Relaxed structures from a DFT study of the asymmetric 43.1° grain boundary (3 -15 5)/(13 -9 3) (Σ37) in fluorite CoSi2

They can include metastable forms and reference structures, such as a clean host or a free molecule. Learned potentials proposed many of the starting structures, and made any amorphous part.

A form of the boundary (94 Co and 188 Si atoms), relaxed in r2SCAN:
282
Lattice="8.4046 0 -0.0071 -0.8405 13.5259 -0.0022 2.0593 -2.0227 31.4806" pbc="T T T"
Si 5.469 2.697 0.122
Co 6.302 12.15 0.147
Si -0.407 8.068 0.215
Si 2.11 13.451 0.403
Co 3.774 9.367 0.473
Si 5.479 5.301 0.589
Si -0.417 10.683 0.698
Co 1.262 6.598 0.828
Si 2.935 2.54 0.936
Si 5.467 7.919 1.066
Co 7.154 3.84 1.205
Si -0.442 13.303 1.258
Si 2.957 5.15 1.429
Co 4.614 1.075 1.515
Si 5.468 10.518 1.529
Si 0.427 2.369 1.76
Co 1.25 11.828 1.778
Si 2.964 7.743 1.878
Co 7.165 9.068 2.104
Si 5.463 13.138 2.057
Si 0.428 5.002 2.27
Si 2.927 10.365 2.356
Co 4.659 6.292 2.493
Si 6.284 2.224 2.62
Si 0.433 7.607 2.683
Co 2.116 3.542 2.851
Si 2.91 12.969 2.895
Si 6.325 4.828 3.084
Co 7.959 0.762 3.196
Si 0.431 10.213 3.2
Si 3.768 2.044 3.423
Co 4.614 11.499 3.43
Si 6.351 7.466 3.513
Si 0.383 12.781 3.671
Co 2.131 8.731 3.79
Si 3.802 4.686 3.917
Si 6.329 10.072 3.973
Si 1.21 1.954 4.216
Co 8.029 6.043 4.214
Si 3.891 7.316 4.347
Si 6.266 12.632 4.52
Co 5.465 3.207 4.557
Si 1.309 4.543 4.736
Co 2.842 0.401 4.817
Si 3.863 9.843 4.785
Si 1.407 7.085 5.081
Co 7.956 11.199 5.125
Si 7.126 1.625 5.188
Si 3.696 12.429 5.33
Si 7.114 4.406 5.484
Co 5.697 8.462 5.502
Si 1.205 9.654 5.675
Si 4.572 1.482 5.829
Co 3.044 5.759 5.875
Co 0.324 3.053 6.129
Si 7.226 6.88 6.164
Si 1.224 12.302 6.201
Co 6.183 -0.081 6.5
Si 4.572 4.087 6.463
Si 1.866 1.403 6.575
Si 7.327 9.616 6.628
Co 2.868 10.748 6.62
Si 4.803 6.861 6.791
Si 7.18 12.296 7.004
Si 2.147 4.023 7.13
Si 4.584 9.353 7.205
Co 8.107 1.172 7.636
Si 2.374 7.116 7.638
Co 3.622 2.294 7.724
Si 7.29 3.276 7.943
Si 4.431 11.845 7.852
Co 1.065 9.111 8.047
Si 5.664 1.365 8.196
Si 0.078 7.015 8.219
Si 1.829 11.276 8.501
Co 5.223 3.913 8.709
Si 5.954 6.087 8.777
Si 7.774 10.559 8.83
Co 0.125 12.736 8.788
Si 1.865 1.362 8.993
Co 4.251 7.757 8.977
Co 2.64 3.682 9.319
Si 3.582 5.648 9.37
Si 5.157 9.917 9.441
Si 7.816 0.7 9.747
Co 8.659 2.824 9.702
Si 0.923 5.015 9.802
Si 2.65 9.258 9.823
Co 3.563 11.461 9.962
Si 5.222 0.002 10.167
Co 7.652 6.437 10.206
Si 6.911 4.224 10.29
Si 0.184 8.568 10.264
Co 3.624 1.582 10.43
Si 2.68 -0.597 10.451
Si 5.98 7.884 10.8
Co 6.89 10.015 10.822
Si 4.442 3.648 10.861
Si 7.762 12.155 10.975
Si 1.85 2.934 11.34
Si 3.52 7.249 11.33
Co 2.69 5.104 11.359
Co 6.918 0.086 11.646
Si 5.237 11.485 11.572
Si 7.766 2.257 11.759
Si 0.963 6.557 11.866
Co 1.834 8.686 11.862
Si 2.702 10.822 12.008
Si 5.231 1.58 12.21
Co 6.092 3.722 12.359
Si 6.889 5.883 12.352
Si 0.161 10.159 12.46
Co 1.03 12.316 12.515
Si 2.744 0.915 12.617
Si 4.381 5.202 12.916
Co 5.195 7.349 12.869
Si 6.065 9.474 12.96
Si 8.598 0.219 13.214
Co 1.05 2.338 13.318
Si 1.852 4.518 13.41
Si 3.511 8.802 13.479
Co 4.376 10.921 13.594
Si 6.06 -0.467 13.714
Si 7.782 3.823 13.898
Co 8.559 5.981 13.926
Si 0.999 8.127 13.959
Si 2.686 12.4 14.144
Co 4.373 1.012 14.234
Si 5.223 3.149 14.402
Si 6.884 7.463 14.453
Co 7.731 9.603 14.527
Si 0.184 11.734 14.625
Si 2.713 2.473 14.886
Co 3.542 4.615 14.965
Si 4.367 6.774 14.968
Si 6.059 11.048 15.17
Co 7.749 -0.346 15.267
Si 8.592 1.788 15.381
Si 1.854 6.097 15.48
Co 2.677 8.237 15.532
Si 3.534 10.371 15.658
Si 6.063 1.125 15.824
Co 6.92 3.26 15.95
Si 7.743 5.4 16.002
Si 1.005 9.708 16.101
Co 1.848 11.842 16.215
Si 3.538 0.448 16.312
Si 5.23 4.723 16.514
Co 6.055 6.882 16.517
Si 6.884 9.024 16.596
Si 9.413 -0.237 16.856
Co 1.866 1.893 16.955
Si 2.713 4.033 17.029
Si 4.374 8.348 17.08
Co 5.224 10.485 17.248
Si 6.911 -0.903 17.337
Si 8.598 3.369 17.523
Co 1.038 5.516 17.556
Si 1.815 7.674 17.584
Si 3.537 11.963 17.768
Co 5.221 0.576 17.888
Si 6.086 2.695 18.003
Si 7.745 6.979 18.072
Co 8.547 9.158 18.164
Si 0.999 11.278 18.268
Si 3.532 2.022 18.522
Co 4.402 4.148 18.613
Si 5.216 6.295 18.566
Si 6.853 10.582 18.865
Co 8.567 -0.819 18.967
Si 9.436 1.338 19.022
Si 2.708 5.613 19.13
Co 3.505 7.774 19.123
Si 4.365 9.916 19.272
Si 6.895 0.675 19.474
Co 7.762 2.81 19.62
Si 8.634 4.94 19.616
Si 1.831 9.239 19.723
Co 2.678 11.41 19.836
Si 4.36 0.011 19.91
Co 6.907 6.392 20.123
Si 7.747 8.562 20.142
Si 6.077 4.247 20.152
Si 1.835 -0.659 20.507
Si 5.155 7.849 20.621
Co 2.707 1.482 20.66
Si 3.617 3.612 20.682
Si 6.917 12.093 21.031
Co 5.973 9.915 21.052
Si 9.413 2.928 21.218
Si 2.686 7.272 21.192
Co 1.945 5.059 21.276
Si 4.375 11.494 21.315
Co 6.034 0.036 21.52
Si 6.947 2.238 21.659
Si 8.674 6.481 21.68
Si 1.781 10.796 21.735
Co 0.938 8.673 21.78
Si 4.44 1.579 22.041
Si 6.015 5.849 22.112
Co 6.957 7.814 22.163
Co 5.346 3.739 22.505
Si 7.732 10.134 22.489
Co 9.472 -1.24 22.694
Si 1.823 0.937 22.652
Si 3.643 5.41 22.705
Co 4.374 7.584 22.773
Si 7.768 0.22 22.981
Si 9.519 4.482 23.263
Si 3.933 10.132 23.286
Co 8.532 2.386 23.435
Si 2.307 8.22 23.539
Si 5.166 -0.349 23.63
Si 7.223 4.381 23.844
Co 5.974 9.202 23.758
Co 1.49 10.325 23.846
Si 5.013 2.144 24.277
Si 7.45 7.473 24.352
Si 2.417 -0.799 24.478
Si 4.793 4.636 24.691
Co 6.729 0.749 24.862
Si 2.27 1.88 24.854
Si 7.731 10.093 24.907
Si 5.025 7.409 25.019
Co 3.414 11.577 24.982
Si 8.373 -0.806 25.281
Si 2.371 4.616 25.318
Co 9.273 8.444 25.353
Co 6.552 5.738 25.607
Si 5.025 10.015 25.653
Si 8.392 1.843 25.807
Co 3.9 3.034 25.98
Si 2.483 7.091 25.998
Si 5.901 -0.932 26.152
Si 2.471 9.871 26.294
Co 1.641 0.297 26.357
Si 8.19 4.411 26.401
Si 5.734 1.653 26.697
Si 8.288 6.953 26.746
Co 6.755 11.096 26.665
Co 4.132 8.29 26.925
Si 3.33 -1.135 26.962
Si 5.706 4.18 27.135
Co 1.568 5.453 27.268
Si 8.387 9.542 27.266
Si 3.268 1.424 27.509
Si 5.795 6.811 27.564
Co 7.466 2.765 27.692
Si 9.214 -1.284 27.811
Si 3.246 4.031 27.969
Co 4.983 -0.003 28.052
Si 5.829 9.453 28.059
Si 9.165 1.284 28.282
Co 1.638 10.734 28.286
Si 3.272 6.669 28.398
Si 6.687 -1.472 28.587
Co 7.481 7.954 28.631
Si 9.164 3.89 28.798
Si 3.313 9.273 28.862
Co 4.938 5.204 28.989
Si 6.67 1.131 29.126
Si 9.169 6.495 29.212
Si 4.134 -1.642 29.425
Co 2.432 2.429 29.378
Si 6.633 3.753 29.604
Co 8.347 -0.332 29.704
Si 9.17 9.128 29.722
Si 4.129 0.979 29.953
Co 4.983 10.422 29.967
Si 6.64 6.347 30.053
Si 10.039 -1.807 30.224
Co 2.443 7.656 30.277
Si 4.13 3.577 30.416
Si 6.662 8.957 30.546
Co 8.335 4.899 30.654
Si 10.014 0.813 30.784
Si 4.118 6.195 30.893
Co 5.823 2.129 31.009
Si 7.486 -1.954 31.079
Co 3.295 -0.653 31.335
Si 10.004 3.428 31.267
Si 4.128 8.799 31.36

A form of the boundary (90 Co and 180 Si atoms), relaxed in r2SCAN:
270
Lattice="8.4046 0 -0.0009 -0.8405 13.5259 0.0107 -2.3429 -3.0329 30.0831" pbc="T T T"
Si 5.077 9.454 0.06
Si -0.001 1.303 0.235
Co 6.712 5.372 0.165
Si 2.511 6.691 0.449
Co 4.184 2.626 0.513
Si 5.063 12.047 0.562
Si -0.004 3.928 0.734
Co 0.843 13.377 0.844
Si 2.544 9.292 0.893
Si 5.884 1.168 1.043
Si 0.002 6.516 1.242
Co 6.749 10.594 1.192
Co 4.252 7.824 1.443
Si 2.527 11.9 1.373
Si 5.859 3.775 1.604
Si 0.005 9.104 1.745
Si 3.343 1.019 1.928
Co 1.664 5.064 1.861
Co 7.557 2.313 2.117
Si 5.856 6.316 2.079
Si 0.016 11.772 2.255
Si 3.336 3.591 2.409
Co 4.221 13.071 2.431
Si 5.911 8.969 2.578
Si 0.851 0.874 2.721
Co 1.721 10.271 2.832
Si 3.366 6.22 2.861
Si 5.922 11.616 3.062
Si 0.811 3.444 3.215
Co 7.535 7.421 3.167
Si 3.454 8.797 3.28
Si 6.71 0.706 3.506
Co 4.993 4.729 3.565
Si 3.443 11.458 3.758
Co 2.487 2.026 3.91
Si 0.875 5.979 3.868
Si 6.711 3.264 4.035
Si 0.791 8.583 4.1
Co -0.814 12.853 4.205
Si 4.171 0.518 4.298
Si 6.709 5.828 4.622
Co 5.058 9.982 4.555
Si 0.811 11.358 4.639
Co 2.588 7.31 4.715
Si 4.185 3.125 4.907
Si 6.711 8.418 5.009
Co -0.037 4.268 5.208
Si 1.804 0.376 5.345
Co 2.529 9.787 5.263
Co 5.818 1.658 5.417
Si 4.093 5.764 5.377
Si 6.792 11.195 5.526
Co 2.623 12.311 5.682
Si 1.812 3.229 5.773
Si 4.318 8.273 5.939
Si 7.53 0.24 6.004
Co 0.041 9.627 5.999
Si 4.332 11.018 6.398
Co 1.843 5.638 6.538
Co 5.937 6.703 6.626
Si 1.544 7.972 6.596
Si 5.067 -0.063 6.687
Si 7.386 2.766 6.687
Si -0.503 5.556 6.931
Si 1.762 10.871 7.113
Si 4.868 2.331 7.342
Si 7.209 8.332 7.512
Si 2.128 1.466 7.646
Co 3.031 3.564 7.658
Si 3.941 5.826 7.837
Co 6.184 12.352 7.813
Si -0.583 10.731 7.879
Co 4.785 8.119 8.249
Si -0.363 0.899 8.308
Si 5.436 10.243 8.344
Si 1.44 5.134 8.632
Co 2.239 7.279 8.62
Si 2.934 9.398 8.829
Si 5.581 0.307 8.944
Co 6.472 2.445 8.884
Si 7.241 4.546 9.058
Si 0.486 8.651 9.315
Co 1.251 10.887 9.259
Si 2.991 -0.555 9.437
Si 4.694 3.865 9.395
Co 5.54 6.013 9.471
Co 1.371 0.949 9.706
Si -0.426 12.391 9.79
Si 2.237 3.093 9.874
Si 6.395 8.057 9.915
Si 3.809 7.388 10.277
Co 4.68 9.562 10.317
Si 5.508 11.72 10.347
Si -0.284 2.436 10.491
Co 0.545 4.556 10.561
Si 1.363 6.706 10.712
Co 4.692 -0.354 10.866
Si 2.974 11.003 10.903
Si 5.576 1.823 10.969
Si -1.168 6.013 11.157
Co -0.33 8.169 11.342
Si 3.002 1.117 11.434
Si 0.493 10.321 11.397
Co 3.874 3.251 11.461
Si 4.735 5.378 11.597
Co -1.2 11.816 11.837
Si 0.528 0.421 11.913
Si 6.381 9.669 11.907
Si 2.203 4.689 12.148
Co 3.041 6.821 12.281
Si 3.86 8.982 12.396
Si 6.369 -0.25 12.486
Co -1.156 1.863 12.516
Si -0.33 4.008 12.634
Si 1.366 8.293 12.89
Si 3.866 -0.937 12.975
Co 2.172 10.445 12.952
Si 5.548 3.34 13.083
Co 6.387 5.473 13.202
Si -1.18 7.615 13.389
Co 2.183 0.54 13.49
Si 0.486 11.925 13.458
Si 3.034 2.679 13.572
Si 4.724 6.948 13.829
Co 5.551 9.096 13.945
Si 6.394 11.239 13.967
Si 0.516 1.998 14.095
Co 1.345 4.132 14.191
Si 2.183 6.266 14.341
Co 5.55 -0.839 14.545
Si 3.862 10.555 14.511
Si 6.383 1.313 14.591
Si -0.338 5.59 14.799
Co 0.511 7.726 14.945
Si 1.348 9.867 15.019
Si 3.87 0.649 15.066
Co 4.707 2.791 15.141
Si 5.555 4.926 15.286
Si -1.165 9.204 15.494
Co -0.332 11.355 15.54
Si 1.356 -0.038 15.575
Si 3.035 4.25 15.744
Co 3.873 6.385 15.894
Si 4.702 8.519 15.99
Si -1.177 -0.722 16.118
Co -0.333 1.421 16.14
Si 0.494 3.568 16.256
Si 2.184 7.837 16.513
Si 4.732 -1.409 16.627
Co 3.035 9.977 16.595
Si 6.398 2.902 16.696
Co -1.169 5.043 16.883
Si -0.331 7.176 17.002
Co 3.046 0.072 17.133
Si 1.352 11.453 17.11
Si 3.852 2.223 17.196
Si 5.548 6.509 17.451
Co 6.374 8.654 17.569
Si -1.151 10.766 17.599
Si 1.358 1.534 17.689
Co 2.177 3.696 17.804
Si 3.015 5.827 17.937
Co 6.418 -1.3 18.248
Si -1.164 0.848 18.178
Si 4.69 10.096 18.172
Si 0.483 5.138 18.488
Co 1.344 7.266 18.624
Si 4.725 0.195 18.689
Co 5.548 2.348 18.743
Si 2.216 9.4 18.651
Si 6.386 4.504 18.929
Si -0.359 8.693 19.116
Si 2.244 -0.487 19.182
Co 0.526 10.87 19.219
Si 3.855 3.81 19.373
Co 4.673 5.961 19.525
Si 5.502 8.08 19.594
Si -0.291 -1.203 19.739
Co 0.538 0.954 19.769
Si 1.409 3.128 19.808
Si -1.177 2.46 20.17
Si 2.981 7.423 20.211
Si 5.644 -1.874 20.295
Co 3.847 9.567 20.379
Co -0.323 4.504 20.614
Si 2.227 11.072 20.648
Si 0.524 6.651 20.69
Co 3.967 -0.371 20.826
Si 4.732 1.866 20.77
Si -2.023 5.97 21.027
Si -0.363 10.21 21.141
Co -1.254 8.071 21.201
Si 2.284 1.119 21.256
Co 2.979 3.238 21.465
Si 3.778 5.383 21.453
Si -0.218 0.274 21.741
Co 0.433 2.397 21.836
Si 5.581 9.617 21.777
Si 5.801 -0.215 22.206
Si 1.277 4.69 22.248
Co -0.966 -1.835 22.272
Co 2.187 6.953 22.427
Si 3.09 9.051 22.44
Si -1.991 2.185 22.573
Si 0.35 8.185 22.743
Si 3.456 -0.355 22.972
Si 5.721 4.961 23.154
Si -2.168 7.751 23.398
Si 0.151 10.579 23.398
Si 3.673 2.544 23.489
Co -0.719 3.813 23.459
Co 3.375 4.879 23.547
Si 0.886 -0.502 23.687
Co 5.177 0.89 24.086
Si 0.9 2.244 24.146
Si -2.313 10.277 24.081
Si 3.406 7.288 24.312
Co 2.595 -1.794 24.403
Si -1.574 -0.678 24.56
Si 1.125 4.753 24.708
Co -0.6 8.859 24.668
Si 3.414 10.141 24.74
Co 2.689 0.73 24.822
Co 5.255 6.248 24.877
Si -1.493 2.098 25.076
Si 1.033 7.392 25.178
Si 4.406 -0.841 25.446
Co 2.629 3.206 25.37
Co 0.16 0.535 25.531
Si -1.492 4.688 25.463
Si 1.047 9.999 25.787
Co 6.032 -2.336 25.88
Si 4.427 1.934 25.985
Si -1.493 7.253 26.05
Si 4.343 4.538 26.217
Co 2.731 8.49 26.175
Si 1.775 -0.942 26.327
Co 0.224 5.787 26.52
Si -1.492 9.811 26.58
Si 1.764 1.72 26.805
Co -2.317 3.096 26.919
Si 4.407 7.073 26.871
Si -0.704 -1.1 27.023
Si 1.852 4.297 27.224
Co 3.497 0.246 27.254
Si 4.366 9.643 27.365
Si -0.693 1.547 27.508
Co 0.997 -2.554 27.654
Si 1.882 6.925 27.676
Si 5.202 -1.256 27.831
Si -0.638 4.2 28.006
Co -2.34 8.203 27.968
Co 3.554 5.452 28.225
Si 1.875 9.498 28.157
Si 5.213 1.413 28.34
Si -0.641 6.741 28.481
Co 0.966 2.692 28.642
Si 2.691 -1.383 28.712
Si 5.216 4 28.844
Co -1.531 -0.078 28.893
Si -0.666 9.349 29.042
Co 4.375 -2.861 29.241
Si 2.674 1.225 29.193
Si 5.221 6.589 29.351
Si 0.155 -1.53 29.523
Si 2.707 3.825 29.636
Co 1.034 7.891 29.572
Co -1.494 5.144 29.92
Si 5.219 9.213 29.85
Si 0.141 1.063 30.025

A form of the boundary (90 Co and 180 Si atoms), relaxed in r2SCAN:
270
Lattice="8.4046 0 0.0057 -0.8405 13.5259 0.0064 -2.3848 -3.0258 30.0449" pbc="T T T"
Si 5.064 9.461 0.067
Co 6.718 5.356 0.185
Si -0.008 1.311 0.259
Si 2.526 6.713 0.416
Co 4.194 2.618 0.537
Si 5.041 12.047 0.575
Si -0.005 3.915 0.748
Co 0.85 13.358 0.798
Si 2.542 9.292 0.894
Si 5.886 1.163 1.085
Si 0.008 6.535 1.226
Co 6.744 10.605 1.165
Si 2.524 11.895 1.36
Co 4.242 7.852 1.468
Si 5.873 3.764 1.607
Si -0.005 9.103 1.744
Co 1.679 5.097 1.82
Si 3.339 1.005 1.926
Si 5.857 6.334 2.083
Co 7.594 2.291 2.218
Si 0.003 11.767 2.248
Si 3.329 3.6 2.404
Co 4.177 13.037 2.46
Si 5.91 8.979 2.58
Si 0.895 0.807 2.656
Si 3.356 6.25 2.85
Co 1.689 10.298 2.782
Si 5.912 11.597 3.055
Si 0.856 3.534 3.174
Co 7.559 7.437 3.161
Si 3.41 8.856 3.35
Si 6.663 0.625 3.479
Co 4.961 4.74 3.548
Si 3.384 11.408 3.834
Co 2.434 2.026 3.907
Si 0.874 6.015 3.854
Si 6.645 3.343 4.019
Si 0.847 8.643 4.133
Co -0.793 12.847 4.194
Si 4.155 0.517 4.315
Co 5.101 9.998 4.544
Si 6.699 5.848 4.604
Co -0.017 1.818 4.675
Co 2.586 7.283 4.723
Si 0.862 11.295 4.659
Si 4.181 3.099 4.888
Si 6.724 8.412 4.996
Co -0.052 4.281 5.167
Si 1.808 0.371 5.365
Co 5.887 1.664 5.38
Si 4.087 5.742 5.38
Si 6.806 11.188 5.51
Si 1.816 3.256 5.767
Co 2.605 12.357 5.763
Si 4.306 8.276 5.868
Si 7.536 0.16 6.048
Co -0.014 9.613 6.017
Si 4.273 10.969 6.366
Co 1.848 5.617 6.516
Co 5.915 6.692 6.606
Si 1.64 8.068 6.566
Si 5.128 -0.07 6.674
Si 7.369 2.825 6.7
Si -0.506 5.554 6.91
Si 1.778 10.705 7.016
Si 4.885 2.312 7.322
Si 7.172 8.323 7.502
Co 3.028 3.507 7.646
Si 2.175 1.399 7.672
Si 3.926 5.803 7.824
Si -0.576 10.721 7.877
Co 6.198 12.346 7.851
Co 4.772 8.11 8.221
Si -0.341 0.886 8.34
Si 5.433 10.243 8.324
Si 1.427 5.11 8.606
Co 2.22 7.245 8.599
Si 2.9 9.386 8.717
Si 5.595 0.316 8.939
Co 6.501 2.448 8.858
Si 7.243 4.558 9.047
Co 1.231 10.885 9.24
Si 0.481 8.644 9.298
Si 2.976 -0.575 9.409
Si 4.699 3.854 9.376
Co 5.533 6.008 9.446
Co 1.377 0.945 9.736
Si -0.43 12.385 9.785
Si 2.232 3.088 9.872
Si 6.389 8.058 9.882
Si 3.789 7.387 10.245
Co 4.647 9.56 10.273
Si 5.495 11.711 10.333
Si -0.277 2.439 10.488
Co 0.54 4.56 10.55
Si 1.351 6.707 10.697
Co 4.684 -0.35 10.837
Si 2.958 11.002 10.866
Si 5.577 1.826 10.956
Si -1.177 6.017 11.139
Co -0.346 8.175 11.324
Si 3.003 1.113 11.432
Co 3.879 3.252 11.445
Si 0.484 10.323 11.373
Si 4.729 5.382 11.576
Co -1.217 11.81 11.826
Si 0.52 0.414 11.914
Si 6.357 9.669 11.876
Si 2.201 4.687 12.132
Co 3.035 6.82 12.258
Si 3.847 8.982 12.364
Si 6.357 -0.25 12.468
Co -1.163 1.863 12.504
Si -0.338 4.009 12.621
Si 1.356 8.293 12.863
Co 2.165 10.447 12.925
Si 3.857 -0.936 12.951
Si 5.543 3.34 13.074
Co 6.378 5.474 13.184
Si -1.19 7.615 13.369
Si 0.477 11.923 13.439
Co 2.178 0.538 13.486
Si 3.029 2.678 13.554
Si 4.713 6.948 13.809
Co 5.537 9.095 13.918
Si 6.384 11.236 13.951
Si 0.512 1.998 14.085
Co 1.339 4.131 14.174
Si 2.173 6.267 14.318
Co 5.54 -0.837 14.527
Si 3.854 10.558 14.484
Si 6.377 1.313 14.578
Si -0.346 5.59 14.781
Co 0.502 7.726 14.92
Si 1.336 9.867 14.992
Si 3.864 0.648 15.057
Co 4.698 2.789 15.128
Si 5.546 4.926 15.267
Si -1.177 9.203 15.47
Co -0.34 11.352 15.522
Si 1.346 -0.042 15.564
Si 3.026 4.249 15.73
Co 3.861 6.384 15.874
Si 4.688 8.518 15.963
Si -1.184 -0.72 16.097
Co -0.337 1.42 16.131
Si 0.487 3.568 16.239
Si 2.171 7.837 16.494
Si 4.722 -1.407 16.609
Co 3.022 9.978 16.562
Si 6.39 2.9 16.679
Co -1.178 5.041 16.864
Si -0.343 7.175 16.974
Co 3.035 0.069 17.123
Si 1.342 11.452 17.098
Si 3.844 2.223 17.185
Si 5.538 6.507 17.427
Co 6.362 8.653 17.544
Si -1.158 10.766 17.58
Si 1.353 1.533 17.684
Co 2.165 3.696 17.791
Si 2.999 5.829 17.916
Si 4.68 10.102 18.134
Co 6.416 -1.294 18.222
Si -1.158 0.847 18.172
Si 0.471 5.134 18.473
Co 1.321 7.264 18.604
Si 2.197 9.403 18.616
Si 4.716 0.193 18.675
Co 5.546 2.341 18.725
Si 6.377 4.498 18.909
Si -0.377 8.69 19.092
Si 2.242 -0.487 19.182
Co 0.516 10.865 19.211
Si 3.849 3.808 19.352
Co 4.66 5.956 19.499
Si 5.477 8.077 19.56
Si -0.295 -1.195 19.715
Co 0.553 0.956 19.775
Si 1.41 3.129 19.803
Si -1.189 2.457 20.166
Si 2.968 7.427 20.176
Si 5.63 -1.869 20.263
Co 3.823 9.57 20.312
Co -0.333 4.508 20.602
Si 2.224 11.091 20.639
Si 4.719 1.872 20.75
Si 0.5 6.661 20.672
Co 3.969 -0.37 20.808
Si -2.043 5.958 21.001
Si -0.396 10.199 21.109
Co -1.301 8.067 21.19
Si 2.299 1.13 21.331
Co 2.98 3.271 21.449
Si 3.772 5.406 21.442
Si -0.233 0.272 21.724
Si 5.541 9.629 21.708
Co 0.427 2.405 21.827
Co -0.998 -1.831 22.197
Si 5.776 -0.206 22.171
Si 1.273 4.713 22.225
Co 2.172 7.008 22.402
Si 3.025 9.116 22.376
Si -1.972 2.193 22.546
Si 0.315 8.204 22.726
Si 3.422 -0.19 23.032
Si 5.706 4.961 23.138
Si -2.169 7.691 23.348
Co -0.715 3.824 23.442
Si 0.072 10.585 23.374
Si 3.56 2.448 23.483
Co 3.351 4.899 23.532
Si 0.927 -0.453 23.682
Co 5.214 0.902 24.031
Si -2.336 10.355 24
Si 0.894 2.24 24.18
Co 2.595 -1.841 24.285
Si 3.384 7.26 24.281
Si -1.606 -0.673 24.538
Si 1.113 4.773 24.668
Co -0.687 8.852 24.668
Si 3.391 10.144 24.683
Co 5.252 6.234 24.881
Si -1.524 2.103 25.052
Si 1.018 7.416 25.16
Co 2.614 3.233 25.325
Si 4.337 -0.78 25.389
Si -1.5 4.667 25.444
Co 5.216 8.698 25.373
Co 0.099 0.517 25.504
Si 1.045 9.998 25.733
Co 5.993 -2.331 25.854
Si 4.353 1.873 25.915
Si -1.446 7.172 26.029
Co 2.766 8.49 26.141
Si 1.815 -0.892 26.214
Si 4.326 4.5 26.194
Co 0.238 5.775 26.5
Si -1.464 9.89 26.569
Si 1.789 1.659 26.698
Co -2.359 3.079 26.887
Si 4.344 6.981 26.874
Si -0.712 -1.081 26.993
Si 1.844 4.265 27.199
Co 3.511 0.218 27.266
Si 4.304 9.709 27.392
Si -0.71 1.537 27.468
Co 1.023 -2.522 27.588
Si 1.871 6.916 27.644
Si 5.196 -1.251 27.8
Co -2.394 8.225 27.83
Si -0.657 4.182 27.965
Si 1.861 9.51 28.122
Co 3.521 5.418 28.228
Si 5.205 1.412 28.304
Si -0.673 6.751 28.441
Co 0.958 2.663 28.58
Si 2.676 -1.38 28.688
Si 5.192 3.98 28.822
Co -1.544 -0.09 28.883
Si -0.686 9.353 28.963
Co 4.349 -2.843 29.25
Si 2.658 1.223 29.155
Si 5.205 6.601 29.3
Si 0.159 -1.532 29.473
Co 1.006 7.898 29.511
Si 2.674 3.803 29.632
Si 5.208 9.205 29.789
Co -1.518 5.16 29.863
Si 0.136 1.055 29.981
